Relaxed structures: amorphous Y0.6B0.4O1.5 on GaN

The learned potential PET-MAD made the insulator by melting and quenching. DFT then relaxed each cell, the stacks only partly.

A periodic stack with two interfaces, and hydrogen caps where the channel is cut (B18Ga120H18N120O78Y28), relaxed in r2SCAN:
382
Lattice="9.5674 5.5237 0 -9.5674 5.5237 0 0 0 46.4106" pbc="T T T"
Ga -4.802 2.775 0.021
Ga -0.011 5.502 0.03
Ga 6.328 5.524 0.027
Ga -6.343 5.561 0.018
Ga 1.604 2.699 0.121
Ga 4.788 2.799 0.238
N -7.963 4.613 0.557
N -1.605 4.581 0.633
N 7.944 4.606 0.592
N 3.143 7.349 0.579
N -3.168 7.362 0.643
N -0.013 7.38 0.555
N 6.358 7.356 0.64
N -0.015 1.822 0.657
N -4.784 4.616 0.653
N 1.573 4.55 0.684
N 4.716 4.664 0.698
N -6.358 7.371 0.744
Ga -0.002 7.377 2.538
Ga 1.594 10.124 2.543
Ga -0.009 1.834 2.597
Ga -4.782 4.609 2.592
Ga -1.597 4.598 2.582
Ga 1.595 4.598 2.617
Ga 4.772 4.625 2.63
Ga -3.168 7.359 2.593
Ga 3.176 7.365 2.559
Ga 6.377 7.364 2.588
Ga -1.595 10.123 2.555
Ga -6.38 7.36 2.656
N 0 0 3.237
N -4.784 2.762 3.237
N -1.595 2.762 3.237
N 1.595 2.762 3.237
N 4.784 2.762 3.237
N -6.378 5.524 3.237
N -3.189 5.524 3.237
N 0 5.524 3.237
N 3.189 5.524 3.237
N 6.378 5.524 3.237
N -1.595 8.286 3.237
N 1.595 8.286 3.237
Ga 0 0 5.194
Ga -4.784 2.762 5.194
Ga -1.595 2.762 5.194
Ga 1.595 2.762 5.194
Ga 4.784 2.762 5.194
Ga -6.378 5.524 5.194
Ga -3.189 5.524 5.194
Ga 0 5.524 5.194
Ga 3.189 5.524 5.194
Ga 6.378 5.524 5.194
Ga -1.595 8.286 5.194
Ga 1.595 8.286 5.194
N -3.189 1.841 5.835
N 0 1.841 5.835
N 3.189 1.841 5.835
N -7.973 4.603 5.835
N -4.784 4.603 5.835
N -1.595 4.603 5.835
N 1.595 4.603 5.835
N 4.784 4.603 5.835
N 7.973 4.603 5.835
N -3.189 7.365 5.835
N 0 7.365 5.835
N 3.189 7.365 5.835
Ga -3.189 1.841 7.792
Ga 0 1.841 7.792
Ga 3.189 1.841 7.792
Ga -7.973 4.603 7.792
Ga -4.784 4.603 7.792
Ga -1.595 4.603 7.792
Ga 1.595 4.603 7.792
Ga 4.784 4.603 7.792
Ga 7.973 4.603 7.792
Ga -3.189 7.365 7.792
Ga 0 7.365 7.792
Ga 3.189 7.365 7.792
N 0 0 8.432
N -4.784 2.762 8.432
N -1.595 2.762 8.432
N 1.595 2.762 8.432
N 4.784 2.762 8.432
N -6.378 5.524 8.432
N -3.189 5.524 8.432
N 0 5.524 8.432
N 3.189 5.524 8.432
N 6.378 5.524 8.432
N -1.595 8.286 8.432
N 1.595 8.286 8.432
Ga 0 0 10.389
Ga -4.784 2.762 10.389
Ga -1.595 2.762 10.389
Ga 1.595 2.762 10.389
Ga 4.784 2.762 10.389
Ga -6.378 5.524 10.389
Ga -3.189 5.524 10.389
Ga 0 5.524 10.389
Ga 3.189 5.524 10.389
Ga 6.378 5.524 10.389
Ga -1.595 8.286 10.389
Ga 1.595 8.286 10.389
N -3.189 1.841 11.029
N 0 1.841 11.029
N 3.189 1.841 11.029
N -7.973 4.603 11.029
N -4.784 4.603 11.029
N -1.595 4.603 11.029
N 1.595 4.603 11.029
N 4.784 4.603 11.029
N 7.973 4.603 11.029
N -3.189 7.365 11.029
N 0 7.365 11.029
N 3.189 7.365 11.029
H -3.189 1.841 12.049
H 0 1.841 12.049
H 3.189 1.841 12.049
H -7.973 4.603 12.049
H -1.595 4.603 12.049
H 4.784 4.603 12.049
H -3.189 7.365 12.049
H 0 7.365 12.049
H 3.189 7.365 12.049
H -3.189 1.841 16.009
H 0 1.841 16.009
H 3.189 1.841 16.009
H -7.973 4.603 16.009
H -1.595 4.603 16.009
H 4.784 4.603 16.009
H -3.189 7.365 16.009
H 0 7.365 16.009
H 3.189 7.365 16.009
N -3.189 1.841 17.029
N 0 1.841 17.029
N 3.189 1.841 17.029
N -7.973 4.603 17.029
N -4.784 4.603 17.029
N -1.595 4.603 17.029
N 1.595 4.603 17.029
N 4.784 4.603 17.029
N 7.973 4.603 17.029
N -3.189 7.365 17.029
N 0 7.365 17.029
N 3.189 7.365 17.029
Ga 0 0 17.669
Ga -4.784 2.762 17.669
Ga -1.595 2.762 17.669
Ga 1.595 2.762 17.669
Ga 4.784 2.762 17.669
Ga -6.378 5.524 17.669
Ga -3.189 5.524 17.669
Ga 0 5.524 17.669
Ga 3.189 5.524 17.669
Ga 6.378 5.524 17.669
Ga -1.595 8.286 17.669
Ga 1.595 8.286 17.669
N 0 0 19.626
N -4.784 2.762 19.626
N -1.595 2.762 19.626
N 1.595 2.762 19.626
N 4.784 2.762 19.626
N -6.378 5.524 19.626
N -3.189 5.524 19.626
N 0 5.524 19.626
N 3.189 5.524 19.626
N 6.378 5.524 19.626
N -1.595 8.286 19.626
N 1.595 8.286 19.626
Ga -3.189 1.841 20.266
Ga 0 1.841 20.266
Ga 3.189 1.841 20.266
Ga -7.973 4.603 20.266
Ga -4.784 4.603 20.266
Ga -1.595 4.603 20.266
Ga 1.595 4.603 20.266
Ga 4.784 4.603 20.266
Ga 7.973 4.603 20.266
Ga -3.189 7.365 20.266
Ga 0 7.365 20.266
Ga 3.189 7.365 20.266
N -3.189 1.841 22.223
N 0 1.841 22.223
N 3.189 1.841 22.223
N -7.973 4.603 22.223
N -4.784 4.603 22.223
N -1.595 4.603 22.223
N 1.595 4.603 22.223
N 4.784 4.603 22.223
N 7.973 4.603 22.223
N -3.189 7.365 22.223
N 0 7.365 22.223
N 3.189 7.365 22.223
Ga 0 0 22.863
Ga -4.784 2.762 22.863
Ga -1.595 2.762 22.863
Ga 1.595 2.762 22.863
Ga 4.784 2.762 22.863
Ga -6.378 5.524 22.863
Ga -3.189 5.524 22.863
Ga 0 5.524 22.863
Ga 3.189 5.524 22.863
Ga 6.378 5.524 22.863
Ga -1.595 8.286 22.863
Ga 1.595 8.286 22.863
N 0 0 24.82
N -4.784 2.762 24.82
N -1.595 2.762 24.82
N 1.595 2.762 24.82
N 4.784 2.762 24.82
N -6.378 5.524 24.82
N -3.189 5.524 24.82
N 0 5.524 24.82
N 3.189 5.524 24.82
N 6.378 5.524 24.82
N -1.595 8.286 24.82
N 1.595 8.286 24.82
Ga 4.796 4.598 25.407
Ga 6.37 7.351 25.436
Ga 0.004 1.84 25.468
Ga 3.194 1.846 25.478
Ga -4.779 4.609 25.472
Ga -1.602 4.619 25.479
Ga 1.587 4.606 25.461
Ga 7.976 4.61 25.503
Ga -3.182 7.367 25.509
Ga 0.001 7.364 25.491
Ga 3.192 7.375 25.452
Ga 1.599 10.114 25.468
N 4.827 4.584 27.296
N 0.006 1.85 27.444
N -4.781 4.609 27.421
N -1.623 4.616 27.428
N 1.599 4.622 27.407
N 6.361 7.316 27.375
N -6.365 7.368 27.448
N 0.011 7.358 27.438
N 3.231 7.381 27.395
N 1.623 10.082 27.424
N 8.012 4.656 27.496
N -3.161 7.389 27.484
Ga -1.643 2.755 27.923
Ga 3.241 5.508 27.899
Ga -4.742 2.769 28.001
Ga -6.368 5.513 28.031
Ga 1.609 2.798 28.075
Ga 4.806 2.803 28.051
Ga -9.469 5.53 28.067
Ga -0.009 5.515 28.102
Ga 6.337 5.494 28.078
Ga 1.625 8.229 28.107
Ga -1.556 8.309 28.137
Ga -3.207 5.548 28.196
O 3.698 5.5 29.658
O -1.975 2.722 29.777
O 4.658 3.268 29.849
O -4.435 2.805 29.911
O 1.503 2.839 29.903
O -0.119 5.426 29.93
O -6.589 5.559 29.917
O 1.807 7.906 29.915
O -1.273 8.547 29.928
O 6.105 5.263 29.969
O -3.566 5.516 29.957
O -9.066 5.567 29.978
B 4.756 4.682 30.307
B -3.151 2.984 30.463
B -7.817 5.741 30.579
Y -0.261 3.526 31.081
Y 8.099 4.873 31.125
Y 3.446 7.106 31.129
Y 0.093 7.286 31.166
Y 3.132 2.718 31.361
Y -4.844 4.95 31.537
O 4.338 4.752 31.746
O -3.077 3.4 31.761
O -7.615 6.168 31.871
O -1.041 1.622 32.243
O -0.121 9.237 32.343
O -4.522 7.207 32.438
O 1.858 6.557 32.541
B -3.296 7.795 32.503
O -2.956 9.116 32.512
O 1.452 3.268 32.646
O 3.681 8.819 32.553
O -0.819 5.097 32.715
O -2.132 6.994 32.805
B -1.968 5.627 33.206
Y 0.591 1.264 33.596
Y -2.402 2.489 33.805
O 5.318 6.856 33.925
Y 5.057 4.721 33.968
Y 1.094 4.933 34.012
O -2.847 5.071 34.068
Y -1.126 8.807 34.129
Y 3.157 7.51 34.233
O 8.316 5.59 34.478
O -0.232 3.076 34.811
O 3.09 5.273 34.77
O 0.543 7.193 34.885
O -3.105 8.833 35.227
O 3.849 2.387 35.6
O 1.716 1.17 35.674
Y -3.696 6.613 35.723
B -6.451 6.748 35.655
O -5.786 5.571 35.809
B 0.913 8.17 35.763
O 2.23 8.371 36.138
O 0.049 9.221 36.057
O -2.372 2.077 36.342
Y 7.631 5.159 36.494
O 5.387 5.438 36.628
Y -0.052 2.556 36.915
O -1.927 6.941 36.977
B -3.273 2.744 37.082
Y -7.798 4.865 37.092
O -3.196 4.118 37.312
Y 4.092 3.699 37.42
B 4.844 6.275 37.561
O -0.305 0.526 37.712
O 5.246 7.617 37.747
B -2.474 7.915 37.733
O 1.924 3.156 37.884
O -3.905 7.686 37.944
O -1.943 9.089 38.199
O -1.049 3.93 38.397
B -2.308 4.46 38.368
O 3.95 5.785 38.442
O -6.189 5.378 38.607
B 2.19 3.149 39.235
O -2.759 5.157 39.435
O 1.308 10.104 39.394
O 3.539 2.903 39.588
B -7.052 5.114 39.644
Y 8.632 5.005 39.789
Y -4.505 6.486 39.8
O 1.339 3.504 40.217
O 6.589 5.866 40.169
Y 4.731 7.088 40.277
Y -0.591 4.679 40.616
O -6.535 5.525 40.883
O -0.856 6.718 41.28
O -3.165 7.388 41.283
B -1.796 7.679 41.3
O -1.425 9.017 41.425
O 3.372 6.017 41.465
O 3.437 8.811 41.542
B -5.747 4.575 41.581
Y 3.128 3.932 41.697
O -0.56 0.365 41.874
O -1.409 3.345 41.958
O -4.559 5.084 42.027
Y 6.835 5.631 42.326
O 5.585 7.351 42.293
O 5.249 4.016 42.741
O 3.225 1.994 42.832
O 1.267 4.299 42.788
Y -0.008 2.112 43.196
Y -3.13 3.609 43.347
Y -4.062 6.996 43.337
Y 3.409 7.342 43.3
Y -0.069 9.302 43.325
B 1.357 4.958 43.993
B 5.333 4.166 44.106
B -6.742 7.143 44.084
O 1.618 8.314 44.365
O -1.694 8.424 44.41
O -0.054 0.051 44.494
O 2.648 5.403 44.464
O -1.632 2.535 44.571
O -4.816 2.847 44.624
O 5.922 5.306 44.59
O -3.137 5.509 44.553
O -6.058 6.095 44.646
O 1.774 2.29 44.692
O 0.212 5.175 44.662
O 4.892 3.08 44.817
Ga 1.584 8.296 46.246
Ga -0.021 0.013 46.326
Ga -1.626 8.295 46.252
Ga -1.603 2.73 46.399
Ga -3.182 5.516 46.39
Ga 3.092 5.495 46.401

A periodic stack with two interfaces, and hydrogen caps where the channel is cut (B18Ga120H18N120O78Y28), relaxed in r2SCAN:
382
Lattice="9.5674 5.5237 0 -9.5674 5.5237 0 0 0 46.1505" pbc="T T T"
Ga -4.793 2.787 0.037
Ga -6.362 5.555 0.031
Ga 6.402 5.563 0.001
Ga -1.533 8.302 0.075
Ga 1.549 8.261 0.085
Ga -0.005 5.575 0.151
N 3.235 1.918 0.513
N -3.171 1.873 0.61
N -0.007 1.904 0.632
N -7.991 4.64 0.581
N 1.605 4.621 0.639
N 8.022 4.654 0.597
N 3.178 7.37 0.634
N -4.781 4.646 0.664
N -1.616 4.654 0.678
N 4.822 4.66 0.657
N -3.163 7.419 0.656
N 0.007 7.394 0.791
Ga -3.183 1.845 2.574
Ga -0.005 1.851 2.575
Ga 3.198 1.86 2.55
Ga -7.984 4.609 2.571
Ga -4.779 4.609 2.598
Ga -1.603 4.605 2.603
Ga 1.603 4.604 2.584
Ga 4.787 4.612 2.586
Ga 7.983 4.614 2.57
Ga -3.188 7.369 2.594
Ga 3.188 7.357 2.583
Ga 0 7.369 2.673
N 0 0 3.237
N -4.784 2.762 3.237
N -1.595 2.762 3.237
N 1.595 2.762 3.237
N 4.784 2.762 3.237
N -6.378 5.524 3.237
N -3.189 5.524 3.237
N 0 5.524 3.237
N 3.189 5.524 3.237
N 6.378 5.524 3.237
N -1.595 8.286 3.237
N 1.595 8.286 3.237
Ga 0 0 5.194
Ga -4.784 2.762 5.194
Ga -1.595 2.762 5.194
Ga 1.595 2.762 5.194
Ga 4.784 2.762 5.194
Ga -6.378 5.524 5.194
Ga -3.189 5.524 5.194
Ga 0 5.524 5.194
Ga 3.189 5.524 5.194
Ga 6.378 5.524 5.194
Ga -1.595 8.286 5.194
Ga 1.595 8.286 5.194
N -3.189 1.841 5.834
N 0 1.841 5.834
N 3.189 1.841 5.834
N -7.973 4.603 5.834
N -4.784 4.603 5.834
N -1.595 4.603 5.834
N 1.595 4.603 5.834
N 4.784 4.603 5.834
N 7.973 4.603 5.834
N -3.189 7.365 5.834
N 0 7.365 5.834
N 3.189 7.365 5.834
Ga -3.189 1.841 7.791
Ga 0 1.841 7.791
Ga 3.189 1.841 7.791
Ga -7.973 4.603 7.791
Ga -4.784 4.603 7.791
Ga -1.595 4.603 7.791
Ga 1.595 4.603 7.791
Ga 4.784 4.603 7.791
Ga 7.973 4.603 7.791
Ga -3.189 7.365 7.791
Ga 0 7.365 7.791
Ga 3.189 7.365 7.791
N 0 0 8.432
N -4.784 2.762 8.432
N -1.595 2.762 8.432
N 1.595 2.762 8.432
N 4.784 2.762 8.432
N -6.378 5.524 8.432
N -3.189 5.524 8.432
N 0 5.524 8.432
N 3.189 5.524 8.432
N 6.378 5.524 8.432
N -1.595 8.286 8.432
N 1.595 8.286 8.432
Ga 0 0 10.389
Ga -4.784 2.762 10.389
Ga -1.595 2.762 10.389
Ga 1.595 2.762 10.389
Ga 4.784 2.762 10.389
Ga -6.378 5.524 10.389
Ga -3.189 5.524 10.389
Ga 0 5.524 10.389
Ga 3.189 5.524 10.389
Ga 6.378 5.524 10.389
Ga -1.595 8.286 10.389
Ga 1.595 8.286 10.389
N -3.189 1.841 11.029
N 0 1.841 11.029
N 3.189 1.841 11.029
N -7.973 4.603 11.029
N -4.784 4.603 11.029
N -1.595 4.603 11.029
N 1.595 4.603 11.029
N 4.784 4.603 11.029
N 7.973 4.603 11.029
N -3.189 7.365 11.029
N 0 7.365 11.029
N 3.189 7.365 11.029
H -3.189 1.841 12.049
H 0 1.841 12.049
H 3.189 1.841 12.049
H -7.973 4.603 12.049
H -1.595 4.603 12.049
H 4.784 4.603 12.049
H -3.189 7.365 12.049
H 0 7.365 12.049
H 3.189 7.365 12.049
H -3.189 1.841 16.009
H 0 1.841 16.009
H 3.189 1.841 16.009
H -7.973 4.603 16.009
H -1.595 4.603 16.009
H 4.784 4.603 16.009
H -3.189 7.365 16.009
H 0 7.365 16.009
H 3.189 7.365 16.009
N -3.189 1.841 17.029
N 0 1.841 17.029
N 3.189 1.841 17.029
N -7.973 4.603 17.029
N -4.784 4.603 17.029
N -1.595 4.603 17.029
N 1.595 4.603 17.029
N 4.784 4.603 17.029
N 7.973 4.603 17.029
N -3.189 7.365 17.029
N 0 7.365 17.029
N 3.189 7.365 17.029
Ga 0 0 17.669
Ga -4.784 2.762 17.669
Ga -1.595 2.762 17.669
Ga 1.595 2.762 17.669
Ga 4.784 2.762 17.669
Ga -6.378 5.524 17.669
Ga -3.189 5.524 17.669
Ga 0 5.524 17.669
Ga 3.189 5.524 17.669
Ga 6.378 5.524 17.669
Ga -1.595 8.286 17.669
Ga 1.595 8.286 17.669
N 0 0 19.626
N -4.784 2.762 19.626
N -1.595 2.762 19.626
N 1.595 2.762 19.626
N 4.784 2.762 19.626
N -6.378 5.524 19.626
N -3.189 5.524 19.626
N 0 5.524 19.626
N 3.189 5.524 19.626
N 6.378 5.524 19.626
N -1.595 8.286 19.626
N 1.595 8.286 19.626
Ga -3.189 1.841 20.266
Ga 0 1.841 20.266
Ga 3.189 1.841 20.266
Ga -7.973 4.603 20.266
Ga -4.784 4.603 20.266
Ga -1.595 4.603 20.266
Ga 1.595 4.603 20.266
Ga 4.784 4.603 20.266
Ga 7.973 4.603 20.266
Ga -3.189 7.365 20.266
Ga 0 7.365 20.266
Ga 3.189 7.365 20.266
N -3.189 1.841 22.223
N 0 1.841 22.223
N 3.189 1.841 22.223
N -7.973 4.603 22.223
N -4.784 4.603 22.223
N -1.595 4.603 22.223
N 1.595 4.603 22.223
N 4.784 4.603 22.223
N 7.973 4.603 22.223
N -3.189 7.365 22.223
N 0 7.365 22.223
N 3.189 7.365 22.223
Ga 0 0 22.863
Ga -4.784 2.762 22.863
Ga -1.595 2.762 22.863
Ga 1.595 2.762 22.863
Ga 4.784 2.762 22.863
Ga -6.378 5.524 22.863
Ga -3.189 5.524 22.863
Ga 0 5.524 22.863
Ga 3.189 5.524 22.863
Ga 6.378 5.524 22.863
Ga -1.595 8.286 22.863
Ga 1.595 8.286 22.863
N 0 0 24.82
N -4.784 2.762 24.82
N -1.595 2.762 24.82
N 1.595 2.762 24.82
N 4.784 2.762 24.82
N -6.378 5.524 24.82
N -3.189 5.524 24.82
N 0 5.524 24.82
N 3.189 5.524 24.82
N 6.378 5.524 24.82
N -1.595 8.286 24.82
N 1.595 8.286 24.82
Ga 1.593 4.6 25.429
Ga 4.782 4.607 25.435
Ga 7.978 4.609 25.448
Ga -3.191 7.356 25.43
Ga -0.005 1.839 25.485
Ga -7.964 4.604 25.49
Ga -4.793 4.586 25.471
Ga -1.593 4.598 25.488
Ga -6.379 7.358 25.465
Ga 0.001 7.355 25.482
Ga 3.18 7.363 25.471
Ga 6.373 7.363 25.5
N 1.588 4.561 27.344
N -0.004 1.825 27.45
N -4.809 4.505 27.416
N 4.767 4.588 27.366
N -6.373 7.334 27.436
N -3.21 7.308 27.356
N 3.114 7.314 27.414
N -1.573 10.111 27.378
N -7.935 4.599 27.454
N -1.6 4.573 27.464
N -0.031 7.312 27.459
N 6.353 7.32 27.474
Ga 1.599 2.75 28.015
Ga -3.228 5.467 28.011
Ga 3.167 5.47 27.986
Ga 6.379 5.455 28.029
Ga -4.771 8.268 27.967
Ga -1.638 8.255 27.967
Ga -1.609 2.725 28.132
Ga -6.32 5.494 28.104
Ga 0.025 5.45 28.076
Ga 4.699 8.19 28.134
Ga 1.555 8.279 28.1
Ga 0.008 11.021 28.085
O -3.506 5.441 29.819
O -4.443 8.472 29.786
O -1.954 8.511 29.779
O 1.735 2.969 29.902
O 0.375 5.041 29.893
O 6.301 5.079 29.866
O 2.892 5.157 29.852
O -9.397 5.444 29.905
O 4.433 7.778 29.913
O 1.335 8.283 29.92
O -1.711 2.672 29.961
O -5.954 5.779 29.978
B -3.18 9.13 30.187
B 1.609 4.392 30.319
B -4.633 5.794 30.465
Y 6.163 7.344 31.053
Y -0.284 9.153 31.195
Y 1.421 1.015 31.252
Y 2.38 6.967 31.251
Y 4.012 3.863 31.459
Y -0.886 3.922 31.631
O -3.253 9.031 31.72
O 1.762 4.492 31.769
O -4.444 6.151 31.806
B 6.579 4.774 32.236
O 7.832 5.217 32.346
O 0.356 7.271 32.306
O 5.438 5.542 32.428
O 3.267 1.974 32.469
O -2.806 3.308 32.482
O 0.231 2.219 32.648
O 1.024 10.315 32.597
B -5.507 6.381 32.675
O 3.562 7.765 32.839
O -1.258 5.616 33.08
B -0.257 6.55 33.34
O -5.642 5.431 33.614
Y 1.752 3.273 33.992
Y -3.457 4.841 33.979
Y 2.502 9.309 34.038
O 3.08 5.056 34.208
Y 8.967 5.751 34.226
Y 4.832 6.627 34.345
O 0.134 6.785 34.62
O 6.94 6.205 35.068
O 2.718 1.784 35.246
O -4.279 3.224 35.175
O -8.146 5.227 35.398
O -1.266 9.375 35.412
O -3.573 6.588 35.545
O 0.511 4.134 35.637
O 0.358 1.8 35.693
Y 1.869 5.964 35.939
O 2.54 8.118 35.891
B 1.682 1.034 35.959
Y -1.575 7.378 36.11
B 0.214 3.053 36.431
O 4.377 6.088 36.647
Y -5.339 7.526 36.747
Y 7.314 5.094 36.902
O 3.095 4.117 36.997
B 4.248 4.787 37.121
Y -4.467 2.641 37.233
O 0.184 6.665 37.264
O -7.528 6.472 37.366
Y 1.639 9.588 37.374
O 5.362 4.083 37.597
O -0.107 3.016 37.721
O -0.309 10.558 37.886
O -5.782 4.25 37.957
O 6.836 6.984 38.138
B -4.725 5.024 38.323
O -2.277 7.756 38.293
O -3.494 4.421 38.395
O -4.861 6.363 38.604
B 0.516 6.911 38.551
Y 0.289 1.206 38.901
O 1.51 7.806 38.867
B 6.311 6.575 39.323
Y -2.197 5.856 39.542
O -0.047 6.208 39.594
O 5.089 7.159 39.709
Y -3.464 9.005 39.831
O 6.855 5.575 40.05
O -7.624 5.746 40.171
O 4.079 3.296 40.581
Y -5.657 6.686 40.686
B -8.475 4.908 40.92
O -3.387 7.077 40.865
O -0.215 10.818 40.911
Y 1.443 7.005 41.024
B 4.919 7.321 41.106
O 1.562 9.309 41.539
O 3.663 7.399 41.608
O 1.652 4.938 41.775
O -1.98 4.969 41.768
O 6.068 7.447 41.849
O -5.317 5.027 42.331
Y 7.828 6.011 42.295
O -0.059 2.125 42.372
O 6.627 3.967 42.383
O -0.18 7.102 42.533
Y 3.285 3.907 42.673
Y -0.134 4.436 42.843
Y -2.49 7.116 42.886
O -6.022 7.205 42.863
Y -3.359 3.813 43.128
B -5.895 5.921 43.249
Y 2.909 8.827 43.236
B 0.405 1.803 43.625
B 6.217 4.164 43.694
B 0.005 7.299 43.97
O -0.023 0.605 44.192
O 1.239 2.769 44.225
O -1.677 3.141 44.284
O 3.327 5.173 44.318
O -6.521 5.348 44.329
O 6.591 5.348 44.279
O -3.33 5.709 44.321
O -4.063 8.66 44.277
O -4.899 2.885 44.381
O 1.271 7.967 44.382
O -1.165 8.098 44.429
O -0.06 5.901 44.505
Ga 0.008 0.104 46.054
Ga 1.575 2.816 46.105
Ga -1.602 2.85 46.095
Ga 4.89 2.87 46.102
Ga 3.207 5.53 46.063
Ga -3.189 5.584 46.144
